Relaxed structures: amorphous Ca40Si40Al20 oxynitride with 28% N

A learned potential made each cell by melting and quenching, and DFT then relaxed it at 0 K.

A cell of the glass, with its volume free (Al9Ca18N17O42Si18), relaxed in r2SCAN+rVV10:
104
Lattice="10.923 0 0 0 10.923 0 0 0 10.923" pbc="T T T"
Al 10.037 7.905 0.109
O 8.15 3.799 0.315
Al 8.952 10.039 0.268
N 4.303 4.091 0.54
Si 3.389 7.275 0.539
N 10.748 9.664 0.53
O 10.011 2.047 0.56
N 10.526 6.262 0.605
O 1.598 3.44 0.69
O 8.334 8.331 0.7
O 4.792 0.645 0.859
Ca 6.203 2.685 0.953
N 2.373 5.961 1.107
Si 1.441 9.411 1.121
Ca 5.877 9.455 1.187
Si 2.829 4.286 1.339
O 8.001 10.904 1.403
O 4.457 7.731 1.64
N 2.176 10.917 1.691
Si 0.804 6.426 1.79
Ca 9.77 4.056 1.922
Si 3.822 0.42 2.193
O 7.424 5.543 2.17
N 1.22 8.074 2.321
Ca 10.876 0.803 2.514
Si 7.739 0.241 2.991
N 6.934 1.684 3.023
N 0.342 5.408 3.048
O 4.416 9.999 3.024
O 2.727 4.112 3.097
Ca 7.784 7.645 3.109
N 4.087 1.619 3.437
O 6.956 9.808 3.529
Si 7.266 4.725 3.579
Ca 3.354 7.522 3.59
O 0.494 2.679 3.82
O 8.607 3.85 3.822
Si 1.149 4.187 3.824
Si 0.442 8.425 3.811
O 9.103 0.37 3.893
Si 5.63 2.189 3.9
N 5.702 3.969 3.893
O 9.782 8.064 3.922
O 0.618 10.031 4.033
O 5.654 7.646 4.306
Al 5.433 9.376 4.44
Ca 2.468 0.159 4.633
Al 3.892 4.094 4.573
O 7.445 5.924 4.718
O 3.891 5.819 5.007
O 1.173 7.569 4.984
Ca 8.406 2.095 5.137
Ca 10.037 6.067 5.14
Al 5.677 6.102 5.185
O 3.613 9.119 5.254
O 1.209 4.658 5.378
O 6.046 1.808 5.55
Ca 10.066 10.062 5.736
N 3.413 3.063 6.036
O 5.789 9.64 6.291
O 1.024 0.495 6.44
Ca 0.638 2.776 6.395
Al 4.565 1.685 6.458
Ca 2.187 6.425 6.557
O 5.848 5.237 6.707
Si 4.193 9.518 6.722
O 9.358 3.508 6.818
O 9.513 8.085 6.815
N 3.62 0.194 6.987
O 8.576 0.359 7.054
Si 2.064 0.597 7.669
N 10.787 5.743 7.703
Ca 6.906 3.089 7.766
Ca 7.678 9.148 7.798
Al 3.425 3.293 7.858
Si 9.613 4.578 8.026
Si 10.393 7.393 8.004
N 3.753 8.458 8
Al 6.556 5.786 8.125
O 0.97 8.061 8.13
O 4.876 2.268 8.175
O 2.11 2.141 8.313
O 8.167 5.225 8.399
O 6.351 7.446 8.483
Si 9.009 0.738 8.61
O 10.566 1.09 8.731
O 3.226 4.671 8.904
O 2.075 10.626 9.039
Al 2.195 8.853 9.063
Si 4.951 8.008 9.152
N 8.032 1.943 9.33
O 10.099 3.796 9.434
O 5.92 4.744 9.406
O 9.529 7.645 9.354
O 8.596 10.308 9.495
Ca 4.459 0.419 9.578
O 5.451 9.364 9.893
Ca 1 5.108 9.999
Si 4.439 5.005 10.053
N 4.335 6.733 10.126
Si 9.053 2.778 10.355
Ca 1.015 1.411 10.461
N 2.374 8.526 10.848
Ca 7.885 5.982 10.908

A cell of the glass, with its volume free (Al8Ca18N16O42Si18), relaxed in r2SCAN+rVV10:
102
Lattice="11.1302 0 0 0 11.1302 0 0 0 11.1302" pbc="T T T"
O 5.997 10.555 0.279
Al 1.001 1.587 0.442
O 8.022 7.653 0.42
O 5.436 7.981 0.444
Ca 3.947 0.649 0.534
O 5.291 2.637 0.639
N 9.893 9.533 0.6
Al 9.031 1.92 0.679
O 1.437 7.925 0.877
O 1.132 10.998 0.925
Ca 3.579 6.97 0.988
Al 9.38 4.984 1.082
O 4.906 5.11 1.189
O 1.936 5.099 1.316
Al 10.934 8.233 1.404
O 9.756 3.389 1.711
O 10.009 6.612 1.693
O 1.111 2.528 1.906
Si 4.971 3.696 1.939
N 7.772 5.444 1.854
Si 8.311 7.086 1.929
O 8.455 1.122 2.119
Ca 7.125 10.009 2.3
Si 2.037 3.889 2.362
Ca 2.004 9.728 2.575
N 3.536 3.276 2.679
O 3.544 0.28 2.897
Al 10.867 2.872 3.054
Ca 1.307 6.655 3.066
O 3.382 7.855 3.084
O 0.127 8.555 3.083
N 6.152 3.662 3.239
Si 7.31 4.87 3.332
N 7.921 7.933 3.284
Si 8.82 1.017 3.724
N 0.937 4.136 3.737
O 5.171 9.691 3.918
O 5.787 1.108 3.974
N 10.492 1.381 4.048
O 8.298 10.707 4.106
Si 4.558 0.06 4.172
Ca 2.383 1.773 4.282
Si 4.331 8.284 4.347
O 8.03 2.256 4.528
Si 6.418 2.492 4.528
Ca 9.719 9.108 4.649
N 7.684 5.494 4.801
Si 7.256 7.26 4.774
N 5.536 7.244 4.87
O 1.329 10.717 4.873
Ca 4.585 5.056 5.012
O 2.342 6.002 5.02
Si 1.624 4.49 5.312
Si 0.081 0.629 5.477
O 2.937 3.547 5.537
N 3.194 8.676 5.65
N 3.791 0.335 5.661
O 5.845 3.094 5.917
Ca 9.869 6.019 5.875
O 0.212 7.78 5.971
Si 2.595 10.274 6.003
N 8.111 7.899 6.104
Al 1.909 7.354 6.175
O 0.958 1.656 6.348
O 10.201 10.83 6.3
N 0.498 4.663 6.521
Ca 4.054 2.386 7.219
O 4.694 5.692 7.235
Ca 5.232 8.004 7.3
O 1.911 10.231 7.478
Ca 6.787 4.818 7.561
Ca 10.785 9.227 7.667
Si 1.307 5.008 7.947
N 2.112 6.654 7.888
Al 8.107 7.602 7.872
O 9.234 6.12 8.051
N 2.735 4.156 8.408
Si 3.514 5.701 8.359
Ca 1.046 1.04 8.536
O 6.736 6.823 8.54
O 8.609 9.005 8.887
O 5.49 9.364 9.134
O 0.261 4.954 9.218
O 5.445 1.561 9.328
Si 10.072 5.85 9.436
Ca 7.002 10.984 9.393
O 6.173 4.067 9.623
O 0.348 10.206 9.616
Ca 1.939 8.496 9.83
O 3.927 6.204 9.857
O 10.462 7.349 9.956
Si 6.187 2.62 10.314
O 2.304 1.919 10.505
O 9.173 5.047 10.511
Al 9.153 8.468 10.47
O 7.676 2.06 10.695
Ca 3.222 4.037 10.658
Ca 6.322 6.13 10.683
Si 5.122 9.303 10.731
N 10.452 1.233 10.902
O 3.535 9.651 10.94
Si 10.907 10.699 11.078

A cell of the glass, with its volume free (Al10Ca17N16O42Si17), relaxed in r2SCAN+rVV10:
102
Lattice="11.0273 0 0 0 11.0273 0 0 0 11.0273" pbc="T T T"
O 6.459 4.425 0.183
Ca 10.746 4.36 0.291
N 3.802 3.185 0.442
O 0.789 9.498 0.402
Ca 5.697 9.581 0.741
O 7.659 6.526 0.776
Si 8.632 2.435 0.941
Si 8.912 7.56 0.929
O 3.625 5.887 1.03
Ca 9.88 10.542 0.961
O 10.268 6.704 1.13
Si 4.134 1.595 1.158
N 3.506 8.864 1.151
O 8.063 1.047 1.544
Si 3.118 4.359 1.542
Al 7.379 4.93 1.573
O 2.658 1.093 1.685
O 1.464 4.36 1.72
Si 3.819 7.37 1.799
N 8.723 3.719 2.019
O 8.727 8.714 2.06
O 5.396 7.404 2.305
O 5.235 1.517 2.383
Ca 1.813 10.071 2.475
Al 6.837 0.891 2.801
O 6.553 10.18 2.913
O 10.771 0.115 3.003
O 3.573 3.895 3.021
O 2.742 7.158 3.043
N 6.923 5.291 3.261
Ca 1.778 2.369 3.376
Ca 0.684 6.034 3.36
Al 7.879 9.18 3.56
Si 6.103 6.728 3.658
Al 8.435 4.345 3.834
O 7.113 7.824 4.331
N 7.133 1.308 4.501
Ca 5.13 4.162 4.523
O 10.003 4.99 4.461
O 2.539 0.292 4.604
Si 3.353 7.147 4.62
Si 10.488 10.651 4.577
Ca 4.844 0.045 4.664
N 4.868 6.445 4.744
N 0.6 9.343 4.872
N 8.888 9.977 4.887
N 3.453 8.777 5.124
Si 2.152 9.837 5.318
O 1.95 3.393 5.431
N 2.177 6.175 5.364
N 7.936 3.824 5.567
O 10.68 0.814 5.695
Al 7.659 0.008 5.782
Si 7.182 2.374 5.781
O 5.508 2.451 6.122
Al 9.461 4.668 6.136
Si 2.405 4.734 6.194
Ca 5.72 8.219 6.305
O 6.129 10.389 6.37
Ca 1.622 1.497 6.511
Ca 9.767 8.678 6.731
N 4.019 4.444 6.901
O 9.085 6.226 6.895
O 2.284 10.24 6.933
O 7.844 1.437 6.995
O 6.401 5.934 7.125
Ca 2.042 7.463 7.312
Si 4.642 2.882 7.495
O 10.206 3.733 7.49
O 1.463 5.078 7.533
O 3.49 1.776 7.766
Si 4.894 5.655 7.752
Si 7.79 6.558 7.839
O 4.195 7.171 7.817
N 7.66 8.192 7.994
Ca 9.825 1.264 8.164
O 0.565 8.874 8.264
Si 1.492 10.205 8.362
O 0.827 0.621 8.544
Si 0.34 4.392 8.511
O 9.215 10.216 8.511
Ca 5.497 0.374 8.772
N 5.683 2.828 8.816
Ca 7.891 3.506 8.895
O 7.787 5.741 9.248
Si 8.099 9.278 9.208
N 4.862 5.4 9.433
O 10.746 5.565 9.411
O 0.96 3.285 9.483
O 2.705 10.209 9.467
Al 4.073 7.036 9.719
Ca 2.403 1.642 9.904
O 2.42 7.556 9.88
O 6.957 10.144 9.936
Ca 0.112 7.594 10.135
Al 5.064 3.772 10.26
Al 6.456 6.138 10.387
N 9.248 2.46 10.465
O 5.536 7.658 10.466
O 8.963 8.469 10.54
Al 2.402 9.11 10.814
O 4.636 0.676 10.939

A cell of the glass, with its volume free (Al8Ca18N16O42Si18), relaxed in r2SCAN+rVV10:
102
Lattice="10.9879 0 0 0 10.9879 0 0 0 10.9879" pbc="T T T"
Ca 2.673 5.086 0.248
O 3.386 7.398 0.308
Si 0.613 2.138 0.428
Si 0.195 7.563 0.462
O 3.713 10.351 0.633
O 9.599 7.049 0.708
O 5.975 8.186 0.724
Al 6.04 4.686 0.771
O 1.438 3.402 0.95
Ca 7.996 8.677 1.176
Ca 4.97 1.661 1.254
Ca 8.406 2.811 1.377
N 7.565 5.233 1.498
Al 4.851 9.247 1.53
O 4.514 4.174 1.591
O 10.128 4.668 1.717
O 0.341 1.21 1.781
Si 2.723 7.484 1.838
N 1.088 8.119 1.752
Si 9.047 5.877 1.857
Ca 1.964 10.323 2.413
N 6.006 10.417 2.4
N 8.788 0.542 2.458
N 2.579 5.922 2.522
N 3.668 8.59 2.741
O 6.51 2.742 2.894
Si 3.862 4.891 2.955
Si 10.327 0.871 3.054
Ca 0.917 4.207 3.113
Si 7.522 10.713 3.184
N 9.125 6.646 3.349
O 3.95 0.798 3.47
O 5.202 5.699 3.545
O 8.139 9.192 3.598
Ca 7.357 4.851 3.815
O 10.272 2.352 3.931
O 3.176 3.749 3.877
Si 5.181 10.808 3.935
O 0.257 10.875 3.926
Ca 0.424 7.38 3.96
Si 8.441 7.722 4.437
Al 6.53 2.14 4.523
N 6.735 0.343 4.607
Al 3.523 8.55 4.561
O 1.855 8.837 4.899
Si 5.504 6.454 5.025
O 7.959 2.986 5.129
O 4.59 9.881 5.145
Ca 3.057 2.042 5.186
O 0.674 5.433 5.212
N 7.03 7.194 5.199
Si 9.43 2.347 5.377
N 4.16 7.206 5.574
N 9.672 8.287 5.555
O 5.269 2.256 5.806
O 5.88 5.038 5.842
Ca 8.183 10.129 5.978
O 9.477 0.897 6.062
Ca 0.553 10.141 6.065
O 10.069 3.348 6.462
Ca 2.434 6.198 6.54
Al 10.856 4.855 6.624
Al 5.069 3.759 6.658
O 3.289 3.883 6.808
Si 10.176 7.613 7.006
O 9.716 6.066 7.274
Ca 5.096 8.402 7.339
O 0.727 7.847 7.408
Ca 7.455 5.685 7.586
N 1.685 1.852 7.765
O 6.956 9.892 7.79
Ca 5.783 0.904 7.883
O 1.011 4.554 7.949
Si 2.226 3.413 8.044
O 9.312 8.562 8.189
N 5.791 3.889 8.309
Ca 9.742 1.969 8.374
O 3.854 6.515 8.435
N 10.84 10.878 8.584
O 7.542 1.816 8.742
Si 7.63 8.83 8.829
Si 1.457 0.568 8.896
N 2.621 10.349 8.879
Al 4.492 4.978 9.029
N 6.779 7.447 9.004
O 8.361 4.238 9.171
Si 7.052 3.259 9.294
Ca 2.228 8.033 9.307
O 3.1 3.887 9.36
Si 10.065 9.654 9.352
O 4.61 8.986 9.526
O 4.909 0.737 9.867
O 8.498 9.689 10.03
Si 3.926 10.441 9.959
Ca 10.255 4.82 10.258
Al 5.275 7.454 10.262
O 1.482 1.179 10.45
O 10.982 8.828 10.386
O 5.204 5.629 10.511
O 0.86 6.407 10.526
O 10.201 2.542 10.679
O 6.542 3.152 10.889

A cell of the glass, with its volume free (Al9Ca18N17O42Si18), relaxed in r2SCAN+rVV10:
104
Lattice="11.0567 0 0 0 11.0567 0 0 0 11.0567" pbc="T T T"
N 7.948 6.274 0.041
O 10.913 8.053 0.015
Si 3.383 0.551 0.11
Si 8.548 4.686 0.137
Al 0.415 11.022 0.129
O 2.841 4.64 0.381
O 0.44 1.726 0.461
O 9.017 1.678 0.617
O 2.103 10.774 0.614
N 10.134 4.28 0.75
Ca 5.551 5.218 0.681
O 4.663 10.744 0.705
O 3.325 1.977 0.833
Si 6.131 0.467 1.053
Si 10.275 2.612 1.154
O 7.248 10.316 1.204
O 7.531 4.089 1.305
Si 3.139 3.475 1.448
O 4.784 7.381 1.481
Ca 7.092 8.065 1.46
Si 10.785 8.5 1.614
O 10.737 10.185 1.55
Ca 1.148 5.553 1.944
O 4.512 3.814 2.192
N 9.366 7.901 2.33
O 1.037 7.912 2.36
Ca 8.934 0.191 2.539
Ca 1.48 1.093 2.553
O 5.953 1.139 2.563
O 1.947 3.408 2.562
O 10.273 2.164 2.733
Ca 8.886 5.409 2.772
Si 4.623 6.837 3.029
Ca 6.431 3.357 3.094
O 5.986 5.881 3.091
O 3.142 6.156 3.282
O 7.263 8.482 3.767
Si 8.947 8.25 3.913
O 10.726 5.009 3.98
O 3.265 0.833 4.074
Al 5.033 1.052 4.231
Ca 2.265 8.127 4.229
Ca 3.293 4.111 4.345
N 4.681 8.018 4.264
O 9.37 9.756 4.436
O 7.803 4.294 4.601
N 0.725 0.47 4.691
Si 5.96 9.012 4.651
Ca 10.803 2.77 4.833
N 5.22 2.706 5.013
N 9.077 6.97 5.044
N 5.76 10.631 5.003
Ca 6.702 6.213 5.162
Si 2.195 0.968 5.359
Si 10.203 5.683 5.395
Al 10.705 10.369 5.485
O 1.932 2.658 5.617
O 0.425 8.806 5.765
O 8.573 2.079 5.874
O 0.556 6.267 6.034
Si 8.207 3.684 6.065
O 4.831 5.233 6.131
O 6.5 8.547 6.268
Si 5.206 3.634 6.4
N 9.641 4.486 6.499
Si 0.842 7.651 6.807
Al 5.805 10.237 6.775
N 2.729 0.62 6.924
Ca 8.785 8.469 6.905
O 2.479 7.746 6.952
N 9.733 10.719 7.028
Al 8.354 0.878 7.108
N 6.838 3.745 7.199
Al 2.208 2.422 7.427
Ca 4.696 7.308 7.35
O 4.076 3.111 7.51
O 6.831 0.251 7.683
O 4.643 9.673 7.91
O 0.408 1.602 8.154
O 1.652 3.847 8.264
Al 3.188 10.614 8.285
Si 10.428 0.402 8.421
N 0.367 7.771 8.428
O 7.152 6.223 8.454
Ca 10.614 3.755 8.637
Si 6.975 4.564 8.738
O 8.943 1.289 8.84
Ca 5.392 1.869 8.81
Al 2.193 7.892 8.78
Ca 3.327 4.686 9.247
N 8.816 8.329 9.201
O 3.513 6.916 9.321
O 2.488 9.455 9.387
O 3.554 0.795 9.574
O 5.59 4.333 9.557
Si 10.445 8.608 9.584
N 8.262 3.871 9.67
Si 7.65 7.231 9.747
N 10.681 10.353 9.686
Ca 7.568 10.251 9.856
O 6.395 8.234 10.157
Al 8.07 2.11 10.293
N 6.507 1.284 10.68
Ca 4.225 8.572 10.759

A cell of the glass, with its volume free (Al9Ca17N15O40Si16), relaxed in r2SCAN+rVV10:
97
Lattice="10.7679 0 0 0 10.7679 0 0 0 10.7679" pbc="T T T"
N 0.156 1.222 0.345
Ca 1.582 5.713 0.301
Si 3.178 8.914 0.28
N 4.288 10.229 0.33
O 6.775 7.354 0.646
O 1.779 9.769 0.77
Ca 3.795 2.582 1.006
Ca 6.643 5.13 1.139
O 5.697 1.216 1.209
Ca 8.863 7.611 1.546
N 3.565 7.802 1.522
Si 10.048 4.424 1.589
Al 5.505 7.872 1.677
Si 4.913 10.636 1.83
O 8.769 5.369 2.029
Al 0.294 1.67 2.106
Ca 7.605 1.91 2.193
O 9.754 2.895 2.299
O 0.601 5.157 2.26
O 1.877 2.428 2.411
N 5.984 9.466 2.413
N 3.559 4.656 2.823
Al 3.731 6.54 2.922
O 5.543 6.573 2.89
O 6.317 3.607 3.031
O 8.485 10.285 2.972
O 3.887 0.199 3.083
O 0.203 0.275 3.238
Ca 2.138 9.35 3.223
O 10.458 8.454 3.254
Si 2.553 3.4 3.522
Si 6.963 10.067 3.586
Si 4.924 4.024 3.79
Si 9.932 9.906 3.801
O 6.435 0.798 4.011
Ca 10.761 6.114 4.182
N 3.938 2.688 4.316
N 3.352 7.458 4.424
Al 4.663 1.037 4.483
O 1.502 3.883 4.674
O 7.028 9.072 4.875
O 5.296 4.893 5.104
Ca 5.752 7.057 5.139
Ca 7.604 4.068 5.178
O 8.803 5.978 5.212
N 9.547 9.979 5.457
O 9.918 3.296 5.674
Si 0.722 3.016 5.915
Si 2.563 7.75 5.856
O 1.125 1.448 5.995
N 1.29 6.635 6.045
O 2.354 9.336 6.146
Si 8.147 9.316 6.121
O 4.693 0.545 6.171
Ca 3.177 4.944 6.322
Ca 9.061 1.418 6.467
O 7.02 2.392 6.664
Si 8.536 6.248 6.786
O 8.048 7.839 6.788
Al 6.142 0.964 7.132
O 7.139 5.498 7.14
O 1.516 3.618 7.217
O 3.688 7.292 7.164
Ca 0.626 10.336 7.166
N 7.485 10.4 7.262
Ca 3.157 1.937 7.5
Si 0.535 6.641 7.536
N 9.803 5.881 7.895
O 0.219 8.213 7.916
O 4.318 3.802 7.997
Ca 3.906 9.769 7.996
O 9.927 1.459 8.434
Ca 6.702 3.695 8.521
O 1.72 6.133 8.624
O 5.22 1.111 8.677
Si 3.176 6.975 8.786
Si 7.461 9.862 8.909
O 2.005 0.504 9.115
O 5.914 9.364 9.146
Ca 6.494 7.025 9.219
O 8.362 8.558 9.226
Ca 0.688 2.933 9.31
Al 10.065 8.322 9.373
Si 4.117 4.353 9.536
N 2.844 8.424 9.498
N 4.28 6.02 9.568
Al 9.431 5.507 9.747
O 10.532 9.953 9.783
O 7.723 5.221 9.868
Al 9.468 0.757 9.951
N 7.677 0.346 10.078
Al 5.75 0.309 10.204
O 2.719 3.759 10.187
Si 1.099 10.767 10.405
O 5.304 3.704 10.49
O 10.17 7.044 10.535
N 10.377 4.307 10.703
